Relaxed structures: P-31m Ta2N(11-2-1) on Fm-3m TbAs(100)

3 cells of Ta2N(11-2-1) on 9 of TbAs(100), with [1-100] along [01-3]; the film is strained by +2.7% and −3.0% in the plane and +0.4% along its normal. The learned potential PET-MAD placed the film on the substrate, for up to three pairs of terminations. DFT then relaxed up to 6 Å on each side of the interface, with the rest of the substrate held and the rest of the film rigid, and the same atoms of each slab alone.

The strained slab of P-31m Ta2N(11-2-1) alone (45 N and 90 Ta atoms), relaxed in r2SCAN+rVV10:
135
Lattice="4.1182 8.2364 0 -16.4728 4.1182 0 0 0 24" pbc="T T F"
N -10.007 5.219 6.731
N -3.143 6.592 6.731
N 3.72 7.964 6.731
N -4.516 3.845 6.782
N 2.348 5.218 6.782
N -7.261 10.709 6.782
Ta -3.864 1.822 6.935
Ta -9.344 3.103 6.935
Ta -14.913 4.408 6.897
Ta -2.48 4.475 6.935
Ta -8.049 5.78 6.897
Ta -1.186 7.153 6.897
Ta -13.473 7.313 6.935
Ta -6.61 8.685 6.935
Ta -12.089 9.966 6.935
Ta -1.018 1.828 7.153
Ta -6.521 3.281 7.179
Ta -11.935 4.563 7.21
Ta 0.342 4.654 7.179
Ta -5.072 5.936 7.21
Ta -10.628 7.319 7.153
Ta 1.792 7.309 7.21
Ta -3.764 8.691 7.153
Ta -9.267 10.145 7.179
N -13.614 5.517 8.083
N -6.75 6.89 8.083
N 0.114 8.263 8.083
Ta -4.34 3.796 9.103
Ta -9.835 5.127 9.086
Ta 2.523 5.169 9.103
Ta -15.275 6.491 9.077
Ta -2.971 6.499 9.086
Ta -8.412 7.863 9.077
Ta 3.892 7.872 9.086
Ta -1.548 9.236 9.077
Ta -7.086 10.66 9.103
N -0.817 1.775 9.259
N -6.33 3.088 9.263
N 0.534 4.461 9.264
N -10.426 7.266 9.259
N -3.563 8.639 9.259
N -9.075 9.952 9.263
Ta -2.806 1.107 9.474
Ta -8.321 2.48 9.499
Ta -13.784 3.85 9.471
Ta -1.457 3.852 9.499
Ta -6.921 5.223 9.471
Ta -12.415 6.598 9.474
Ta -0.057 6.596 9.471
Ta -5.552 7.971 9.474
Ta -11.066 9.343 9.499
N -9.953 3.43 10.455
N -3.089 4.802 10.455
N -12.698 10.293 10.455
Ta -0.57 1.62 11.404
Ta -6.07 2.981 11.429
Ta -11.572 4.386 11.436
Ta 0.793 4.354 11.429
Ta -4.708 5.758 11.436
Ta -10.179 7.111 11.404
Ta 2.155 7.131 11.436
Ta -3.316 8.484 11.404
Ta -8.816 9.845 11.429
N -2.576 0.991 11.604
N -13.566 3.722 11.611
N -6.702 5.094 11.611
N -12.185 6.482 11.604
N 0.161 6.467 11.611
N -5.321 7.854 11.604
Ta -3.207 3.093 11.794
Ta -8.695 4.451 11.801
Ta -14.189 5.826 11.797
Ta -1.832 5.824 11.801
Ta -7.326 7.198 11.797
Ta -12.816 8.584 11.794
Ta -0.462 8.571 11.797
Ta -5.953 9.957 11.794
Ta -11.441 11.315 11.801
N 0.651 2.661 12.771
N -8.958 8.152 12.771
N -2.094 9.525 12.771
Ta -2.373 0.879 13.755
Ta -7.833 2.235 13.777
Ta -13.364 3.62 13.767
Ta -0.969 3.608 13.777
Ta -6.501 4.992 13.767
Ta -11.983 6.37 13.755
Ta 0.363 6.365 13.767
Ta -5.119 7.743 13.755
Ta -10.578 9.099 13.777
N -2.97 2.984 13.969
N -8.466 4.34 13.968
N -1.602 5.713 13.968
N -12.58 8.475 13.969
N -5.716 9.847 13.969
N -11.211 11.204 13.968
Ta -4.955 2.32 14.113
Ta -15.923 5.092 14.122
Ta -9.059 6.465 14.122
Ta -14.564 7.811 14.113
Ta -2.196 7.838 14.122
Ta -7.701 9.184 14.113
Ta -10.462 3.718 14.18
Ta -3.598 5.091 14.18
Ta -13.207 10.582 14.18
N -12.141 4.724 15.078
N -5.277 6.096 15.078
N 1.586 7.469 15.078
Ta -13.829 5.667 15.991
Ta -6.965 7.04 15.991
Ta -0.101 8.412 15.991
Ta -2.808 2.852 16.115
Ta -8.326 4.272 16.149
Ta -1.462 5.645 16.149
Ta -12.418 8.343 16.115
Ta -5.554 9.716 16.115
Ta -11.071 11.136 16.149
Ta -1.274 0.323 16.329
Ta -5.413 4.345 16.267
Ta 1.451 5.718 16.267
Ta -10.883 5.814 16.329
Ta -4.019 7.187 16.329
Ta -8.158 11.209 16.267
N -4.819 2.268 16.407
Ta 0.042 3.027 16.406
N -14.428 7.758 16.407
Ta -9.568 8.518 16.406
N -7.564 9.131 16.407
Ta -2.704 9.891 16.406
N -15.789 5.048 16.456
N -8.925 6.42 16.456
N -2.062 7.793 16.456
N -8.392 2.576 17.223
N -1.529 3.949 17.223
N -11.138 9.44 17.223

The interface (36 As, 45 N, 90 Ta and 36 Tb atoms), relaxed in r2SCAN+rVV10:
207
Lattice="4.1182 8.2364 0 -16.4728 4.1182 0 0 0 34.56" pbc="T T F"
As -0.001 0.005 6.828
As -12.355 4.123 6.828
As -8.237 4.123 6.828
As -4.119 4.123 6.828
As -0.001 4.123 6.828
As -12.355 8.241 6.828
As -8.237 8.241 6.828
As -4.119 8.241 6.828
As -0.001 8.241 6.828
Tb -6.18 2.065 6.968
Tb -2.062 2.065 6.968
Tb -14.417 6.183 6.968
Tb -10.298 6.183 6.968
Tb -6.18 6.183 6.968
Tb -2.062 6.183 6.968
Tb 2.056 6.183 6.968
Tb -10.298 10.301 6.968
Tb -6.18 10.301 6.968
Tb 0 0.003 9.761
As -6.18 2.062 9.791
As -2.062 2.062 9.791
Tb -12.355 4.122 9.761
Tb -8.237 4.122 9.761
Tb -4.119 4.122 9.761
Tb 0 4.122 9.761
As -14.416 6.18 9.791
As -10.298 6.181 9.791
As -6.18 6.181 9.791
As -2.062 6.181 9.791
As 2.056 6.181 9.791
Tb -12.355 8.24 9.761
Tb -8.237 8.24 9.761
Tb -4.119 8.24 9.761
Tb 0 8.24 9.761
As -10.298 10.299 9.791
As -6.18 10.299 9.791
As -0.011 4.064 12.583
Tb -14.398 6.15 12.647
As -12.398 8.282 12.649
As -12.367 12.313 12.603
Tb -2.083 2.035 12.661
Tb -6.222 2.078 12.676
As -12.339 4.1 12.659
As -8.273 4.145 12.699
As -4.138 4.099 12.727
Tb -6.191 6.146 12.698
Tb -2.033 6.144 12.679
Tb -10.323 6.247 12.691
Tb 2.001 6.179 12.67
As -4.1 8.208 12.651
As -8.219 8.256 12.689
As -0.037 8.276 12.665
Tb -10.289 10.286 12.678
Tb -6.136 10.279 12.689
Tb 0.046 3.903 15.37
Tb 4.06 8.193 15.401
Tb -12.128 4.053 15.501
Tb -4.021 7.838 15.475
Tb -12.643 8.254 15.486
Tb -8.153 8.306 15.539
Tb -0.173 8.274 15.524
As -2.078 1.982 15.638
Tb -8.594 4.242 15.591
Tb -4.076 4.152 15.606
As -14.353 6.062 15.598
As -1.764 6.058 15.555
As -10.384 6.661 15.598
As -6.31 6.049 15.655
As 1.811 6.124 15.698
As -5.954 10.125 15.655
As -10.34 10.272 15.895
As -6.328 2.189 16.058
N -10.571 4.639 17.236
N -3.773 6.062 17.305
N 3.338 7.699 17.434
Ta -10.714 8.374 18.048
Ta -4.073 9.88 18.014
Ta -6.688 4.458 18.067
Ta -12.179 5.746 18.133
Ta 0.29 5.827 18.085
N -12.773 7.892 18.1
N -0.396 7.943 18.13
Ta 1.64 8.608 18.097
Ta -1.244 2.976 18.166
Ta -5.326 7.1 18.207
Ta -9.505 11.238 18.206
N -3.242 2.453 18.323
Ta -10.679 3.005 18.399
N -14.151 5.079 18.364
Ta -9.314 5.818 18.415
N -7.328 6.506 18.423
Ta -2.384 7.146 18.396
Ta -14.749 7.2 18.405
N -5.967 9.146 18.413
Ta -13.391 10.036 18.369
Ta -5.166 1.731 18.515
Ta -3.821 4.508 18.606
Ta -16.149 4.635 18.666
Ta -7.876 8.529 18.75
N -6.856 2.692 19.328
N 0.066 4.074 19.394
N -9.587 9.518 19.447
Ta -8.479 3.613 20.353
Ta -1.575 5.052 20.389
Ta -12.616 7.765 20.37
Ta -0.227 7.797 20.377
Ta -11.209 10.487 20.41
Ta -2.988 2.274 20.469
Ta -13.958 5.053 20.486
Ta -7.1 6.347 20.5
Ta -5.696 9.119 20.517
N -10.479 3.001 20.608
N -9.105 5.717 20.585
N -2.22 7.128 20.572
N -13.2 9.885 20.577
N -15.953 4.381 20.696
N -3.586 4.371 20.682
Ta -0.101 2.43 20.829
Ta -5.636 3.747 20.801
Ta -11.096 5.091 20.784
Ta 1.288 5.109 20.77
Ta -4.197 6.486 20.838
Ta -9.752 7.837 20.801
Ta 2.623 7.837 20.828
Ta -2.851 9.222 20.75
Ta -8.353 10.623 20.825
N -12.702 6.078 21.787
N -5.844 7.407 21.828
N 0.997 8.799 21.791
Ta -4.74 1.505 22.769
Ta -10.233 2.877 22.762
Ta -15.726 4.242 22.769
Ta -3.37 4.25 22.762
Ta -8.862 5.614 22.769
Ta -14.349 6.996 22.769
Ta -1.999 6.987 22.769
Ta -7.485 8.369 22.769
Ta -12.979 9.741 22.762
N -5.359 3.609 22.948
N 1.505 4.982 22.948
N -8.104 10.473 22.948
N 0.13 2.242 22.957
N -9.479 7.733 22.957
N -2.615 9.106 22.957
Ta -1.857 1.593 23.142
Ta -7.351 2.967 23.138
Ta -0.487 4.34 23.138
Ta -12.841 4.353 23.134
Ta -5.978 5.726 23.134
Ta -11.466 7.084 23.142
Ta 0.886 7.098 23.134
Ta -4.602 8.457 23.142
Ta -10.096 9.831 23.138
N -8.983 3.919 24.111
N -2.12 5.292 24.111
N -11.729 10.783 24.111
Ta 0.345 2.148 25.095
Ta -5.146 3.494 25.09
Ta -10.612 4.874 25.092
Ta 1.718 4.867 25.09
Ta -3.749 6.247 25.092
Ta -9.264 7.639 25.095
Ta 3.115 7.62 25.092
Ta -2.401 9.012 25.095
Ta -7.891 10.357 25.09
N -1.64 1.477 25.318
N -12.608 4.25 25.318
N -5.744 5.623 25.318
N -11.249 6.968 25.318
N 1.119 6.995 25.318
N -4.385 8.341 25.318
Ta -2.245 3.606 25.464
Ta -7.736 4.958 25.455
Ta -0.873 6.331 25.455
Ta -13.262 6.352 25.494
Ta -6.399 7.724 25.494
Ta -11.855 9.097 25.464
Ta 0.465 9.097 25.494
Ta -4.991 10.47 25.464
Ta -10.482 11.822 25.455
N -5.304 1.856 26.445
N 1.56 3.229 26.445
N -8.049 8.72 26.445
Ta -7.009 2.806 27.334
Ta -0.145 4.178 27.334
Ta -9.754 9.669 27.334
Ta -1.453 1.444 27.412
Ta -12.427 4.058 27.396
Ta -5.563 5.431 27.396
Ta 1.301 6.804 27.396
Ta -11.062 6.935 27.412
Ta -4.198 8.307 27.412
Ta -9.579 4.274 27.618
Ta -2.716 5.647 27.618
Ta -12.325 11.138 27.618
Ta -4.074 2.951 27.738
N -7.591 4.932 27.732
Ta -15.071 5.614 27.688
N -0.727 6.305 27.732
Ta -8.207 6.986 27.688
Ta -13.683 8.442 27.738
Ta -1.344 8.359 27.688
Ta -6.819 9.814 27.738
N -10.336 11.796 27.732
N -2.12 3.56 27.775
N -11.729 9.051 27.775
N -4.865 10.424 27.775

The strained slab of P-31m Ta2N(11-2-1) alone (45 N and 90 Ta atoms), relaxed in r2SCAN+rVV10:
135
Lattice="4.1182 8.2364 0 -16.4728 4.1182 0 0 0 24" pbc="T T F"
N -10.582 4.807 6.753
N -3.719 6.18 6.753
N 3.145 7.553 6.753
N -3.233 2.375 7.531
N -12.842 7.866 7.531
N -5.978 9.239 7.531
N -14.203 5.132 7.589
Ta -12.17 5.737 7.605
N -7.34 6.505 7.589
Ta -5.306 7.11 7.605
N -0.476 7.877 7.589
Ta 1.557 8.483 7.605
Ta -1.262 2.897 7.75
Ta -6.669 4.467 7.801
Ta 0.195 5.84 7.801
Ta -10.871 8.388 7.75
Ta -4.008 9.761 7.75
Ta -9.414 11.331 7.801
Ta -10.691 3.138 7.85
Ta -16.208 4.517 7.885
Ta -3.827 4.511 7.85
Ta -9.345 5.89 7.885
Ta -2.481 7.263 7.885
Ta -13.436 10.002 7.85
Ta -5.15 1.716 7.993
Ta -14.759 7.207 7.993
Ta -7.896 8.58 7.993
N -6.817 2.66 8.905
N 0.046 4.033 8.905
N -9.563 9.524 8.905
Ta -3.059 2.277 9.882
Ta -8.493 3.642 9.859
Ta -1.629 5.015 9.859
Ta -14.03 5.08 9.897
Ta -7.166 6.452 9.897
Ta -12.668 7.768 9.882
Ta -0.303 7.825 9.897
Ta -5.805 9.141 9.882
Ta -11.238 10.506 9.859
N -10.496 3.037 10.031
N -16.012 4.36 10.033
N -3.633 4.409 10.031
N -9.149 5.733 10.033
N -2.285 7.106 10.033
N -13.242 9.9 10.031
Ta -11.142 5.112 10.217
Ta -4.278 6.485 10.217
Ta 2.586 7.858 10.217
Ta -0.106 2.363 10.257
Ta -5.601 3.724 10.259
Ta 1.262 5.097 10.259
Ta -9.715 7.854 10.257
Ta -2.852 9.226 10.257
Ta -8.347 10.588 10.259
N -12.75 6.061 11.241
N -5.886 7.433 11.241
N 0.978 8.806 11.241
Ta -4.769 1.51 12.211
Ta -10.262 2.882 12.204
Ta -15.755 4.246 12.211
Ta -3.399 4.255 12.204
Ta -8.891 5.619 12.211
Ta -14.378 7.001 12.211
Ta -2.027 6.992 12.211
Ta -7.514 8.374 12.211
Ta -13.008 9.746 12.204
N 0.102 2.247 12.399
N -5.388 3.614 12.389
N 1.476 4.987 12.389
N -9.508 7.738 12.399
N -2.644 9.111 12.399
N -8.133 10.478 12.389
Ta -1.886 1.598 12.583
Ta -7.38 2.972 12.58
Ta -0.516 4.345 12.58
Ta -12.87 4.358 12.576
Ta -6.007 5.73 12.576
Ta -11.495 7.089 12.583
Ta 0.857 7.103 12.576
Ta -4.631 8.461 12.583
Ta -10.125 9.836 12.58
N -9.012 3.924 13.553
N -2.148 5.297 13.553
N -11.757 10.788 13.553
Ta 0.316 2.153 14.536
Ta -5.175 3.499 14.531
Ta -10.641 4.879 14.534
Ta 1.689 4.871 14.531
Ta -3.777 6.251 14.534
Ta -9.293 7.644 14.536
Ta 3.086 7.624 14.534
Ta -2.43 9.016 14.536
Ta -7.92 10.362 14.531
N -1.668 1.482 14.759
N -12.637 4.255 14.759
N -5.773 5.628 14.759
N -11.277 6.973 14.759
N 1.09 7 14.759
N -4.414 8.345 14.759
Ta -2.274 3.611 14.905
Ta -7.765 4.963 14.897
Ta -0.901 6.335 14.897
Ta -13.291 6.356 14.936
Ta -6.427 7.729 14.936
Ta -11.883 9.102 14.905
Ta 0.436 9.102 14.936
Ta -5.02 10.474 14.905
Ta -10.511 11.826 14.897
N -5.333 1.861 15.887
N 1.531 3.233 15.887
N -8.078 8.724 15.887
Ta -7.037 2.81 16.775
Ta -12.455 4.063 16.838
Ta -0.174 4.183 16.775
Ta -5.592 5.436 16.838
Ta 1.272 6.808 16.838
Ta -9.783 9.674 16.775
Ta -1.482 1.449 16.854
Ta -11.091 6.939 16.854
Ta -4.227 8.312 16.854
Ta -9.608 4.279 17.059
Ta -15.1 5.618 17.129
Ta -2.745 5.651 17.059
Ta -8.236 6.991 17.129
Ta -1.373 8.364 17.129
Ta -12.354 11.142 17.059
Ta -4.103 2.955 17.179
N -2.149 3.564 17.216
N -7.619 4.937 17.173
N -0.756 6.309 17.173
Ta -13.712 8.446 17.179
N -11.758 9.055 17.216
Ta -6.848 9.819 17.179
N -4.894 10.428 17.216
N -10.365 11.8 17.173
